Relaxed point defects in Sb2CuNaLi4 (R3m)

Each is one defect in a periodic cell, named by the atoms that it adds and removes. Nearby atoms may have rearranged, and its site needn't be the most stable one. Unless it was free, the lattice is the bulk crystal's, which may come from another functional.

One interstitial Na atom (Cu7Li28Na8Sb14, charge +1), loosely relaxed in r2SCAN:
57
Lattice="-2.3047 -6.6532 7.6348 -6.9142 -1.3306 -7.6348 4.6095 -5.3225 -7.6348" pbc="T T T"
Li -2.276 -6.754 -12.549
Li -2.389 -9.452 -10.677
Li -4.648 -5.479 -10.681
Li -0.073 -5.383 -10.714
Na -2.348 -6.772 -9.634
Li -0.018 -8.081 -8.594
Li -4.72 -8.046 -8.646
Li -2.338 -4.099 -8.575
Sb -2.426 -9.442 -7.71
Sb -4.638 -5.435 -7.693
Sb -0.072 -5.422 -7.696
Li -5.075 -10.035 -6.726
Li -2.34 -6.764 -6.743
Li 2.176 -6.714 -6.715
Li -4.609 -2.799 -6.746
Cu -3.559 -11.513 -6.345
Li -0.039 -8.074 -5.751
Li -2.257 -4.166 -5.784
Na -6.961 -4.144 -5.834
Li 2.264 -3.989 -5.807
Li -4.579 -7.794 -5.62
Cu -2.279 -9.665 -5.047
Cu 0.057 -5.422 -4.964
Cu -4.452 -5.343 -4.945
Sb -4.692 -10.691 -4.055
Sb -0.018 -10.792 -3.997
Sb -6.93 -6.772 -3.982
Sb -2.332 -6.773 -4.028
Sb 2.228 -6.783 -3.966
Sb -4.567 -2.779 -3.958
Sb 0.063 -2.811 -3.978
Li -0.051 -8.099 -3.088
Li -2.319 -4.1 -3.105
Li -4.653 -8.051 -3.019
Na -6.941 -9.417 -2.052
Na -2.381 -9.385 -2.075
Na -4.66 -5.384 -2.059
Na 2.24 -9.457 -1.978
Na -0.076 -5.435 -2.046
Na -2.348 -1.433 -2.029
Li -0.097 -10.718 -0.986
Li -2.429 -6.691 -1.049
Li -0.01 -2.793 -1.022
Li -6.914 -6.79 -0.939
Sb -0.256 -8.015 -0.157
Sb -0.072 -0.082 -0.086
Sb -4.639 -8.098 -0.028
Sb -2.379 -4.076 -0.043
Li -2.382 -9.431 0.906
Li -0.062 -5.474 0.884
Li -4.672 -5.351 0.869
Li -2.368 -6.705 1.725
Li -6.226 -7.126 2.059
Cu -0.079 -7.961 2.614
Cu -4.273 -8.272 2.732
Cu -2.393 -4.164 2.726
Li -2.313 -6.766 4.472

One interstitial Li atom (Cu7Li29Na7Sb14, charge +1), loosely relaxed in r2SCAN:
57
Lattice="-2.3047 -6.6532 7.6348 -6.9142 -1.3306 -7.6348 4.6095 -5.3225 -7.6348" pbc="T T T"
Cu -2.327 -6.494 -12.457
Li -2.371 -9.232 -10.715
Li -4.672 -5.294 -10.73
Li -0.082 -5.26 -10.61
Na -2.374 -6.56 -9.463
Li 0.025 -7.886 -8.587
Li -2.307 -3.878 -8.572
Li -4.711 -7.944 -8.52
Sb -4.689 -5.198 -7.683
Sb 0.044 -5.149 -7.673
Sb -2.362 -9.208 -7.644
Li -4.618 -10.634 -6.706
Li 2.221 -6.56 -6.69
Li -4.542 -2.544 -6.645
Cu -3.478 -7.037 -6.41
Li -1.232 -6.944 -6.408
Li -6.875 -3.626 -5.85
Li -2.165 -4.189 -5.832
Li 2.288 -3.894 -5.832
Li -2.348 -11.904 -5.607
Li 0.516 -8.389 -5.45
Li -5.247 -8.342 -5.537
Cu -2.658 -9.076 -5.005
Li -4.7 -5.275 -4.889
Cu 0.181 -5.321 -4.917
Sb -2.323 -6.572 -3.968
Sb -4.696 -10.589 -3.925
Sb -0.056 -10.645 -3.92
Sb -6.963 -6.699 -3.872
Sb 2.287 -6.628 -3.936
Sb -0.112 -2.704 -3.927
Sb -4.709 -2.56 -3.905
Li -2.433 -3.888 -3.065
Li -4.604 -7.93 -2.983
Li -0.075 -7.923 -2.972
Na -6.951 -9.269 -1.958
Na -2.303 -9.261 -2.012
Na 2.271 -9.299 -2.047
Na -0.069 -5.259 -1.977
Na -2.355 -1.24 -1.998
Na -4.667 -5.264 -1.933
Li 0.026 -10.575 -0.959
Li -6.973 -6.621 -0.861
Li -2.335 -6.603 -0.856
Li -0.094 -2.61 -0.939
Sb 2.278 -11.941 0.036
Sb -4.648 -7.886 -0.013
Sb -0.063 -7.94 0.036
Sb -2.376 -3.939 0.033
Li -2.381 -9.166 0.98
Li -4.771 -5.294 0.957
Li -0.067 -5.22 0.98
Li -2.493 -6.439 1.945
Cu -4.659 -8.039 2.694
Cu -1.803 -3.819 2.686
Cu -0.415 -8.011 2.78
Li -2.362 -6.678 4.62

One interstitial Cu atom (Cu8Li28Na7Sb14, charge +1), loosely relaxed in r2SCAN:
57
Lattice="-2.3047 -6.6532 7.6348 -6.9142 -1.3306 -7.6348 4.6095 -5.3225 -7.6348" pbc="T T T"
Cu -2.28 -6.568 -12.532
Li -2.413 -9.314 -10.692
Li -4.626 -5.299 -10.745
Li -0.032 -5.339 -10.738
Na -2.313 -6.675 -9.61
Li -2.339 -3.992 -8.562
Li -4.588 -8.002 -8.529
Li -0.021 -8.015 -8.522
Sb -0.05 -5.271 -7.681
Sb -2.31 -9.338 -7.642
Sb 4.559 -5.328 -7.607
Sb -4.627 -5.357 -7.535
Li -2.181 -6.698 -6.678
Li 2.059 -6.566 -6.739
Li -4.661 -2.712 -6.659
Li -4.601 -10.6 -6.64
Li -1.924 -3.581 -5.915
Li -2.279 -12.016 -5.801
Li 2.362 -3.981 -5.776
Li -4.583 -7.85 -5.744
Li -0.01 -8.083 -5.629
Cu -3.465 -5.183 -5.08
Cu -5.725 -5.055 -5.019
Cu -2.307 -9.388 -4.937
Cu 0.034 -5.301 -4.945
Sb -0.032 -10.647 -3.957
Sb 2.275 -6.611 -3.966
Sb -4.589 -2.745 -3.97
Sb 0.001 -2.646 -3.954
Sb -4.624 -10.668 -3.925
Sb -7.087 -6.768 -3.859
Sb -2.151 -6.828 -3.877
Li -2.229 -4.038 -3.092
Li -4.634 -8.027 -3.03
Li 0.1 -8.033 -2.929
Na -4.61 -5.342 -2.086
Na -6.958 -9.326 -1.956
Na -2.313 -9.349 -1.975
Na 0.036 -5.335 -1.954
Na -2.363 -1.378 -1.995
Na 2.306 -9.353 -1.907
Li -0.013 -10.647 -0.932
Li -6.915 -6.664 -0.905
Li -2.282 -6.651 -0.893
Li -0.014 -2.665 -0.894
Sb -4.621 -7.98 -0.013
Sb 0.038 -7.964 0.012
Sb -2.335 -3.966 0.005
Li -2.157 -9.209 0.904
Li -4.621 -5.332 0.916
Li -0.107 -5.303 0.978
Li -0.504 -2.296 1.722
Li -2.273 -6.607 1.943
Cu 0.06 -7.997 2.707
Cu -4.451 -7.822 2.708
Cu -2.331 -3.978 2.762
Li -2.446 -6.679 4.658

Sb in place of one Na atom (Cu7Li28Na6Sb15, charge -2), loosely relaxed in r2SCAN:
56
Lattice="-2.3047 -6.6532 7.6348 -6.9142 -1.3306 -7.6348 4.6095 -5.3225 -7.6348" pbc="T T T"
Cu -2.221 -6.07 -12.932
Sb -2.699 -7.376 -10.888
Li -4.558 -5.42 -10.88
Li -0.244 -5.536 -10.773
Li -2.421 -5.176 -9.094
Li -0.336 -7.794 -8.775
Li -4.256 -7.779 -8.686
Sb -0.018 -5.285 -7.67
Sb -2.236 -9.387 -7.518
Sb -4.654 -5.29 -7.509
Li -4.581 -10.609 -6.804
Li -2.327 -6.678 -6.726
Li 2.263 -6.624 -6.624
Li -4.651 -2.536 -6.617
Li -2.388 -3.991 -6.083
Li -4.652 -7.961 -5.881
Li -0.101 -7.994 -5.867
Li 2.219 -3.743 -5.883
Li -2.057 -11.745 -5.771
Li -6.842 -3.78 -5.336
Cu -0.042 -5.059 -4.977
Cu -2.283 -9.142 -4.839
Cu -4.588 -5.366 -4.777
Sb -4.595 -10.384 -4.076
Sb 1.519 -6.854 -3.974
Sb -2.24 -6.609 -3.967
Sb -4.21 -2.836 -3.953
Sb -0.011 -10.742 -3.91
Sb -6.984 -6.598 -3.926
Sb 0.142 -2.571 -3.919
Li -2.007 -4.027 -3.266
Li -4.617 -7.775 -3.2
Li -0.355 -8.23 -2.777
Li -6.419 -4.32 -2.707
Na 2.334 -9.158 -2.072
Na -2.336 -1.409 -1.953
Na -2.67 -9.47 -1.871
Na -6.689 -9.425 -1.892
Na -4.252 -5.312 -1.861
Na 0.035 -5.335 -1.868
Li -0.031 -10.634 -1.006
Li -6.874 -6.646 -0.927
Li -2.22 -6.702 -0.835
Li 0.045 -2.642 -0.795
Sb -0.001 -7.987 0.044
Sb -4.605 -7.914 0.02
Sb -2.274 -3.969 -0.016
Li -2.378 -9.259 0.982
Li -4.488 -5.28 0.992
Li -0.045 -5.223 1.013
Li -2.31 -6.629 1.993
Cu -2.415 -3.982 2.627
Cu -4.447 -8.078 2.742
Cu 0.023 -7.821 2.768
Li -2.289 -6.625 4.697
Sb -2.321 -6.626 7.52

Sb in place of one Na atom (Cu7Li28Na6Sb15, charge +1, atomic moments summing to 0.5 μB), relaxed in r2SCAN:
56
Lattice="-2.3047 -6.6532 7.6348 -6.9142 -1.3306 -7.6348 4.6095 -5.3225 -7.6348" pbc="T T T"
Cu -2.237 -6.703 -12.588
Li -2.244 -9.271 -10.748
Li 0.032 -5.414 -10.683
Li -4.669 -5.31 -10.634
Sb -2.364 -6.605 -9.863
Li -4.556 -7.901 -8.595
Li -0.077 -7.931 -8.649
Li -2.358 -4.086 -8.548
Sb -2.348 -9.317 -7.599
Sb 0.008 -5.302 -7.585
Sb -4.731 -5.269 -7.539
Li -4.651 -10.692 -6.758
Li -2.366 -6.623 -6.768
Li -4.62 -2.631 -6.752
Li 2.307 -6.675 -6.735
Li -2.255 -12.006 -5.751
Li -4.614 -7.966 -5.833
Li -0.029 -7.988 -5.825
Li -6.872 -4.037 -5.813
Li -2.31 -4.021 -5.773
Li 2.266 -3.975 -5.766
Cu -2.212 -9.315 -4.885
Cu -4.554 -5.372 -4.879
Cu 0.031 -5.306 -4.883
Sb -4.45 -2.749 -4.072
Sb -4.562 -10.677 -4.025
Sb 0.008 -10.646 -3.98
Sb -6.908 -6.67 -3.951
Sb -2.295 -6.693 -3.97
Sb 2.257 -6.69 -4.008
Sb 0.016 -2.664 -3.962
Li -4.616 -7.981 -3.06
Li -2.257 -4.049 -3.06
Li -0.047 -8.019 -3.039
Na -2.321 -9.356 -1.965
Na -6.924 -9.3 -1.996
Na 2.313 -9.293 -2.011
Na -4.598 -5.325 -1.979
Na -2.274 -1.368 -2.017
Na -0.015 -5.362 -1.949
Li 0.008 -10.654 -0.947
Li -2.31 -6.677 -0.943
Li -6.925 -6.649 -0.945
Li -0.015 -2.67 -0.94
Sb -4.633 -7.991 -0.056
Sb -0.006 -8.01 0
Sb -2.342 -4.001 -0.036
Sb -0.021 -0.026 -0.024
Li -2.355 -9.286 0.937
Li -4.61 -5.332 0.918
Li -0.065 -5.332 0.952
Li -2.303 -6.643 1.847
Cu -4.502 -8.032 2.658
Cu -0.009 -7.973 2.702
Cu -2.255 -4.002 2.678
Li -2.312 -6.646 4.544

Sb in place of one Na atom (Cu7Li28Na6Sb15, charge -1, atomic moments summing to 0.6 μB), loosely relaxed in r2SCAN:
56
Lattice="-2.3047 -6.6532 7.6348 -6.9142 -1.3306 -7.6348 4.6095 -5.3225 -7.6348" pbc="T T T"
Cu -2.187 -6.116 -12.846
Li -4.53 -5.404 -10.879
Sb -2.616 -7.376 -10.696
Li -0.234 -5.469 -10.722
Li -2.405 -5.048 -9.058
Li -0.249 -7.838 -8.713
Li -4.369 -7.846 -8.587
Sb -0.021 -5.281 -7.676
Sb -2.237 -9.394 -7.504
Sb -4.657 -5.294 -7.528
Li -4.579 -10.615 -6.78
Li -2.344 -6.682 -6.77
Li 2.254 -6.619 -6.714
Li -4.676 -2.566 -6.658
Li -2.369 -3.978 -6.141
Li -0.122 -7.941 -5.872
Li 2.238 -3.779 -5.91
Li -2.059 -11.79 -5.77
Li -4.622 -7.96 -5.818
Li -6.954 -3.826 -5.326
Cu -0.014 -5.07 -4.991
Cu -2.239 -9.201 -4.837
Cu -4.591 -5.355 -4.802
Sb -4.608 -10.385 -4.066
Sb 1.681 -6.786 -4.046
Sb -2.251 -6.638 -3.977
Sb -4.313 -2.779 -3.987
Sb -0.002 -10.739 -3.909
Sb -6.994 -6.603 -3.949
Sb 0.101 -2.572 -3.936
Li -2.072 -4.028 -3.281
Li -4.654 -7.79 -3.134
Li -0.285 -8.198 -2.859
Li -6.438 -4.385 -2.658
Na 2.34 -9.164 -2.066
Na -2.325 -1.389 -1.979
Na -6.736 -9.411 -1.902
Na -2.616 -9.435 -1.886
Na -4.255 -5.328 -1.858
Na 0.034 -5.321 -1.928
Li -0.02 -10.626 -1.012
Li -6.88 -6.655 -0.909
Li -2.211 -6.702 -0.843
Li 0.031 -2.644 -0.785
Sb 2.28 -11.952 -0.065
Sb 0.022 -7.982 0.004
Sb -4.607 -7.935 0.008
Sb -2.288 -3.964 -0.028
Li -2.356 -9.25 0.962
Li -4.505 -5.28 0.995
Li -0.038 -5.247 0.978
Li -2.316 -6.619 1.989
Cu -2.462 -3.97 2.633
Cu -4.467 -8.053 2.721
Cu 0.026 -7.835 2.741
Li -2.286 -6.627 4.715

Sb in place of one Li atom (Cu7Li27Na7Sb15, charge -2), loosely relaxed in r2SCAN:
56
Lattice="-2.3047 -6.6532 7.6348 -6.9142 -1.3306 -7.6348 4.6095 -5.3225 -7.6348" pbc="T T T"
Cu -2.238 -6.643 -12.689
Li -2.154 -9.295 -10.505
Na -2.348 -6.63 -9.747
Li -4.587 -8.037 -8.662
Li -2.37 -3.967 -8.685
Li -0.106 -8.035 -8.639
Sb -4.643 -5.329 -7.881
Sb -2.321 -9.303 -7.652
Sb -0.062 -5.297 -7.723
Li -4.608 -10.698 -6.814
Li 2.215 -6.709 -6.799
Li -2.418 -6.54 -6.818
Li -4.686 -2.738 -6.846
Li -0.354 -7.977 -5.879
Li -2.146 -3.738 -5.896
Li 2.258 -4.222 -5.79
Li -2.161 -12.086 -5.74
Li -4.578 -8.027 -5.698
Li -6.996 -4.045 -5.56
Cu 1.89 -9.049 -5.172
Cu -4.308 -5.107 -5.248
Cu -0.038 -5.481 -4.867
Cu -2.511 -9.411 -4.843
Sb -4.816 -10.701 -4.084
Sb -2.293 -6.761 -4.11
Sb -4.701 -2.584 -4.083
Sb -0.263 -10.58 -3.979
Sb 2.326 -6.68 -4.042
Sb -0.07 -2.885 -4.029
Sb -6.067 -6.381 -3.846
Li -2.449 -4.054 -3.29
Li 0.082 -7.986 -3.227
Li -2.533 -11.798 -3.104
Li 2.147 -4.033 -3.065
Li -4.407 -8.216 -3
Na 2.391 -9.48 -2.282
Na -7.049 -9.122 -2.344
Na -2.676 -1.423 -2.159
Na -0.272 -5.465 -1.959
Na -2.203 -9.075 -1.894
Na -4.171 -5.55 -1.832
Li -0.015 -10.672 -1.017
Li -6.771 -6.578 -0.963
Li -0.028 -2.677 -0.995
Sb 0.122 -8.057 -0.211
Sb -2.347 -3.875 -0.209
Sb -4.613 -8.041 -0.009
Li -2.18 -6.63 0.385
Li -2.201 -9.29 0.92
Li -4.561 -5.286 0.972
Li 0.102 -5.325 0.977
Cu -0.172 -8.374 2.4
Cu -4.027 -7.607 2.548
Sb -1.641 -6.031 2.971
Li -2.85 -7 4.898
Sb -2.323 -6.662 7.519

Sb in place of one Li atom (Cu7Li27Na7Sb15, charge -4), relaxed in r2SCAN:
56
Lattice="-2.3047 -6.6532 7.6348 -6.9142 -1.3306 -7.6348 4.6095 -5.3225 -7.6348" pbc="T T T"
Cu -2.348 -6.491 -12.347
Li -2.349 -9.338 -10.754
Li -4.62 -5.438 -10.68
Na -2.28 -6.715 -9.19
Li -2.301 -3.888 -8.674
Li -4.723 -8.013 -8.505
Li 0 -7.975 -8.361
Sb 0.095 -4.949 -8.153
Sb -2.553 -9.643 -7.901
Sb -4.668 -5.322 -7.667
Sb 4.493 -5.412 -7.644
Li -4.727 -10.574 -6.737
Li 1.926 -6.566 -6.69
Li -4.522 -2.794 -6.675
Sb -1.103 -7.111 -6.17
Li -2.403 -12.123 -5.952
Li -2.267 -4.794 -5.851
Li -6.868 -3.607 -5.859
Li -3.749 -7.52 -5.776
Li 2.229 -3.674 -5.798
Li 0.721 -8.721 -5.568
Cu -1.821 -9.47 -5.269
Cu -6.395 -8.976 -5.164
Cu 0.284 -5.265 -4.938
Cu -4.768 -5.103 -4.809
Sb 0.046 -10.859 -4.036
Sb -4.708 -10.577 -3.983
Sb -0.088 -2.77 -3.98
Sb -4.778 -2.552 -3.95
Sb -6.948 -6.751 -3.909
Sb 2.376 -6.665 -3.905
Li -0.411 -7.578 -3.7
Sb -2.829 -6.324 -3.404
Li -2.42 -11.864 -3.23
Li -2.499 -3.795 -3.116
Li -4.792 -7.975 -2.94
Na -2.242 -9.14 -2.33
Na 2.1 -9.256 -2.215
Na -7.023 -9.468 -2.082
Na -0.196 -5.348 -2.008
Na -2.407 -1.284 -2.008
Na -4.885 -5.208 -1.852
Li -7.109 -6.847 -1.06
Li 0.078 -10.539 -1.045
Li -0.076 -2.72 -0.946
Li -2.527 -6.642 -0.786
Sb -0.132 -7.938 -0.052
Sb -4.784 -8.013 -0.012
Sb -2.283 -4.028 0.015
Li -2.519 -9.302 0.851
Li -4.747 -5.468 0.862
Li 0.091 -5.313 0.986
Li -2.228 -6.627 1.971
Cu -1.662 -3.835 2.597
Cu -4.64 -8.176 2.662
Li -2.357 -6.762 4.651

Sb in place of one Li atom (Cu7Li27Na7Sb15, charge +1, atomic moments summing to 0.5 μB), loosely relaxed in r2SCAN:
56
Lattice="-2.3047 -6.6532 7.6348 -6.9142 -1.3306 -7.6348 4.6095 -5.3225 -7.6348" pbc="T T T"
Cu -2.35 -6.66 -12.565
Li -2.327 -9.275 -10.711
Li -4.604 -5.378 -10.665
Li -0.045 -5.305 -10.718
Na -2.298 -6.655 -9.646
Li -4.607 -7.978 -8.646
Li -0.024 -7.986 -8.595
Li -2.319 -4.026 -8.636
Sb -2.316 -9.324 -7.696
Sb -4.626 -5.347 -7.691
Sb -0.013 -5.317 -7.701
Li -2.256 -6.646 -6.762
Li -4.629 -2.698 -6.776
Li -4.626 -10.614 -6.741
Li 2.276 -6.63 -6.745
Li -4.466 -7.823 -5.904
Li -2.281 -4.01 -5.876
Li -2.442 -11.998 -5.816
Li 0.02 -8.051 -5.8
Li -6.841 -3.979 -5.822
Li 2.271 -3.963 -5.773
Cu -6.561 -9.182 -5.099
Cu -2.337 -9.304 -4.99
Cu 0.004 -5.42 -4.972
Cu -4.499 -5.244 -4.937
Sb -4.633 -10.685 -4.006
Sb -2.329 -6.7 -4.035
Sb 2.273 -6.651 -4.015
Sb -6.802 -6.57 -3.996
Sb -0.045 -2.81 -3.961
Sb -4.646 -2.655 -4.03
Sb -0.095 -10.599 -3.945
Li -4.611 -8.022 -3.177
Li -2.405 -4.045 -3.168
Li 0 -7.933 -3.096
Na -6.917 -9.351 -2.111
Na -2.367 -1.385 -2.053
Na 2.305 -9.279 -2.028
Na -2.337 -9.248 -2.013
Na -4.56 -5.368 -1.977
Na -0.106 -5.366 -1.993
Li -0.011 -10.683 -0.954
Li -6.936 -6.666 -0.964
Li 0.009 -2.66 -0.956
Li -2.327 -6.683 -0.571
Sb -4.718 -8.063 -0.126
Sb 0.054 -8.041 -0.12
Sb -2.324 -3.944 -0.082
Sb -0.009 -0.004 -0.017
Li -2.333 -9.303 0.871
Li -4.666 -5.383 0.909
Li -0.041 -5.358 0.885
Sb -2.314 -6.735 2.315
Cu -4.773 -7.966 2.601
Cu -2.132 -3.912 2.659
Li -2.379 -6.621 4.896

Sb in place of one Li atom (Cu7Li27Na7Sb15, charge -1, atomic moments summing to 0.5 μB), loosely relaxed in r2SCAN:
56
Lattice="-2.3047 -6.6532 7.6348 -6.9142 -1.3306 -7.6348 4.6095 -5.3225 -7.6348" pbc="T T T"
Cu -2.236 -6.646 -12.624
Li -4.706 -5.339 -10.678
Li -0.14 -5.179 -10.715
Li -2.225 -9.21 -10.521
Na -2.329 -6.599 -9.694
Li -4.581 -8.033 -8.674
Li -2.359 -3.955 -8.697
Li -0.106 -8.033 -8.622
Sb -4.636 -5.328 -7.845
Sb -2.315 -9.302 -7.651
Sb -0.048 -5.294 -7.714
Li -4.609 -10.686 -6.801
Li 2.222 -6.703 -6.782
Li -2.409 -6.543 -6.807
Li -4.651 -2.735 -6.842
Li -0.331 -7.958 -5.897
Li -2.144 -3.786 -5.944
Li -2.222 -12.074 -5.761
Li -4.576 -7.984 -5.774
Li 2.264 -4.254 -5.802
Li -6.947 -3.97 -5.637
Cu 1.894 -9.064 -5.156
Cu -4.322 -5.14 -5.201
Cu -2.469 -9.387 -4.878
Cu -0.056 -5.472 -4.894
Sb -4.716 -10.697 -4.054
Sb -2.308 -6.758 -4.108
Sb -4.644 -2.611 -4.069
Sb -0.212 -10.567 -3.969
Sb 2.326 -6.651 -4.032
Sb -0.047 -2.884 -4.022
Sb -6.24 -6.288 -3.894
Li -2.398 -4.075 -3.33
Li 0.089 -7.965 -3.201
Li -4.482 -8.13 -3.05
Na 2.406 -9.5 -2.263
Na -7.035 -9.131 -2.305
Na -2.646 -1.484 -2.085
Na -0.222 -5.438 -1.968
Na -2.235 -9.077 -1.92
Na -4.245 -5.486 -1.891
Li -0.011 -10.672 -1
Li -6.796 -6.579 -0.95
Li -0.005 -2.672 -0.98
Sb 0.123 -8.048 -0.199
Sb -2.331 -3.896 -0.149
Sb -4.632 -8.032 -0.04
Li -2.222 -6.64 0.237
Li -2.194 -9.245 0.927
Li -4.58 -5.318 0.97
Li 0.047 -5.305 0.967
Cu -0.016 -8.435 2.397
Cu -4.227 -7.724 2.601
Sb -1.739 -6.272 2.898
Li -2.868 -7.002 4.965
Sb -2.309 -6.665 7.57

Sb in place of one Li atom (Cu7Li27Na7Sb15, charge -3, atomic moments summing to 0.4 μB), loosely relaxed in r2SCAN:
56
Lattice="-2.3047 -6.6532 7.6348 -6.9142 -1.3306 -7.6348 4.6095 -5.3225 -7.6348" pbc="T T T"
Cu -2.33 -6.526 -12.4
Li -2.33 -9.338 -10.77
Li -4.652 -5.427 -10.68
Na -2.303 -6.708 -9.301
Li -2.33 -3.941 -8.664
Li -4.717 -8.007 -8.541
Li -0.072 -7.948 -8.277
Sb 0.084 -5.061 -8.184
Sb -2.497 -9.575 -7.872
Sb -4.687 -5.318 -7.663
Sb 4.507 -5.383 -7.645
Li -4.703 -10.541 -6.737
Li 2.005 -6.524 -6.703
Li -4.575 -2.759 -6.706
Li -2.413 -12.088 -5.954
Sb -1.152 -6.889 -5.988
Li -3.794 -7.506 -5.892
Li -6.893 -3.675 -5.866
Li -2.322 -4.549 -5.794
Li 2.298 -3.687 -5.799
Li 0.662 -8.644 -5.622
Cu -1.776 -9.414 -5.309
Cu -6.422 -8.992 -5.16
Cu 0.379 -5.205 -4.815
Cu -4.795 -5.136 -4.821
Sb 0.058 -10.799 -4.042
Sb -4.731 -10.616 -3.987
Sb -0.114 -2.736 -3.981
Sb -4.756 -2.587 -3.974
Sb -6.956 -6.733 -3.922
Sb 2.397 -6.676 -3.901
Li -0.271 -7.724 -3.518
Sb -2.796 -6.425 -3.462
Li -2.409 -11.896 -3.274
Li -2.499 -3.855 -3.067
Li -4.816 -8.02 -2.997
Na -2.315 -9.211 -2.298
Na 2.162 -9.262 -2.152
Na -7.028 -9.463 -2.085
Na -2.414 -1.317 -2.05
Na -0.192 -5.341 -1.984
Na -4.843 -5.22 -1.87
Li 0.059 -10.567 -1.058
Li -7.071 -6.815 -1.052
Li -0.091 -2.697 -0.947
Li -2.495 -6.668 -0.798
Sb -0.125 -7.96 -0.075
Sb -4.761 -8.043 -0.036
Sb -2.324 -4.013 0.014
Li -2.48 -9.353 0.837
Li -4.713 -5.504 0.863
Li 0.062 -5.321 0.982
Li -2.241 -6.658 1.972
Cu -4.662 -8.165 2.635
Cu -1.767 -3.885 2.639
Li -2.353 -6.73 4.656

Sb in place of one Cu atom (Cu6Li28Na7Sb15, charge +2), loosely relaxed in r2SCAN:
56
Lattice="-2.3047 -6.6532 7.6348 -6.9142 -1.3306 -7.6348 4.6095 -5.3225 -7.6348" pbc="T T T"
Sb -2.121 -6.639 -12.594
Li -2.317 -9.328 -10.718
Li -4.635 -5.313 -10.743
Li -0.024 -5.326 -10.712
Na -2.333 -6.661 -9.475
Li -4.616 -8.045 -8.539
Li 0.035 -7.979 -8.507
Li -2.346 -3.97 -8.514
Sb -4.618 -5.357 -7.651
Sb -0.024 -5.31 -7.667
Sb -2.311 -9.327 -7.644
Li -4.631 -10.621 -6.75
Li -2.33 -6.668 -6.67
Li 2.259 -6.678 -6.733
Li -4.569 -2.698 -6.732
Li -2.011 -11.778 -5.881
Li -6.872 -4.314 -5.899
Li 2.055 -3.817 -5.896
Li -4.63 -7.975 -5.75
Li -0.038 -7.942 -5.686
Li -2.278 -4.037 -5.715
Cu -2.276 -9.216 -4.899
Cu -4.538 -5.393 -4.908
Cu -0.003 -5.264 -4.941
Sb -0.024 -10.653 -3.988
Sb -4.676 -10.419 -3.963
Sb 2.114 -6.771 -3.951
Sb -6.895 -6.654 -4.016
Sb -2.247 -6.635 -3.968
Sb 0.006 -2.646 -3.996
Sb -4.414 -2.822 -3.9
Li -4.573 -7.807 -3.003
Li -2.158 -4.091 -2.98
Li -0.142 -8.127 -2.928
Na 2.302 -9.351 -2.037
Na -6.911 -9.271 -2.031
Na -2.392 -9.34 -1.963
Na 0.055 -5.388 -1.98
Na -2.292 -1.364 -2.038
Na -4.597 -5.282 -1.936
Li -0.045 -10.666 -1.014
Li -2.291 -6.659 -0.986
Li -6.9 -6.629 -0.984
Li 0.035 -2.718 -1.01
Sb -0.036 -8.049 -0.045
Sb -4.643 -7.932 -0.024
Sb -2.259 -4.006 -0.037
Li -2.427 -9.268 0.901
Li -0.007 -5.447 0.874
Li -4.53 -5.219 0.905
Li -2.331 -6.621 1.738
Cu -0.082 -7.897 2.649
Cu -4.507 -7.961 2.683
Cu -2.299 -3.983 2.666
Li -2.304 -6.651 4.373
Sb -2.324 -6.688 7.407

Sb in place of one Cu atom (Cu6Li28Na7Sb15, charge +1, atomic moments summing to 0.5 μB), loosely relaxed in r2SCAN:
56
Lattice="-2.3047 -6.6532 7.6348 -6.9142 -1.3306 -7.6348 4.6095 -5.3225 -7.6348" pbc="T T T"
Sb -1.874 -6.416 -12.709
Li -4.62 -5.336 -10.775
Li -0.02 -5.318 -10.79
Li -2.345 -9.323 -10.742
Na -2.346 -6.673 -9.572
Li -4.62 -8.051 -8.548
Li 0.021 -7.989 -8.515
Li -2.355 -3.973 -8.511
Sb -0.04 -5.322 -7.67
Sb -2.312 -9.332 -7.646
Sb -4.624 -5.353 -7.648
Li -4.595 -10.622 -6.729
Li -2.336 -6.675 -6.695
Li 2.279 -6.661 -6.697
Li -4.56 -2.662 -6.704
Li -1.908 -11.74 -5.918
Li -6.872 -4.23 -5.874
Li 2.102 -3.848 -5.889
Li -4.629 -7.988 -5.727
Li -0.013 -7.91 -5.662
Li -2.292 -4.069 -5.678
Cu -2.254 -9.198 -4.908
Cu -4.568 -5.431 -4.897
Cu 0.029 -5.278 -4.924
Sb -0.037 -10.672 -3.988
Sb -6.932 -6.659 -4.012
Sb -2.28 -6.645 -3.977
Sb 0.005 -2.688 -3.99
Sb -4.711 -10.352 -3.909
Sb 2.109 -6.787 -3.918
Sb -4.42 -2.887 -3.869
Li -0.136 -8.108 -2.957
Li -4.614 -7.778 -2.984
Li -2.157 -4.109 -2.955
Na 2.265 -9.354 -2.046
Na -6.944 -9.295 -2.008
Na -2.401 -9.333 -1.974
Na 0.066 -5.412 -1.984
Na -2.329 -1.382 -2.037
Na -4.619 -5.287 -1.926
Li -0.07 -10.676 -1.029
Li -2.291 -6.662 -0.982
Li -6.939 -6.646 -0.99
Li 0.019 -2.737 -1.012
Sb -0.041 -8.055 -0.023
Sb -4.643 -7.924 -0.012
Sb -2.26 -4.011 -0.028
Li -2.422 -9.293 0.913
Li -0.004 -5.428 0.895
Li -4.505 -5.179 0.917
Li -2.339 -6.627 1.747
Cu -4.498 -8.016 2.7
Cu -0.104 -7.899 2.678
Cu -2.281 -3.986 2.678
Li -2.324 -6.679 4.375
Sb -2.374 -6.709 7.326
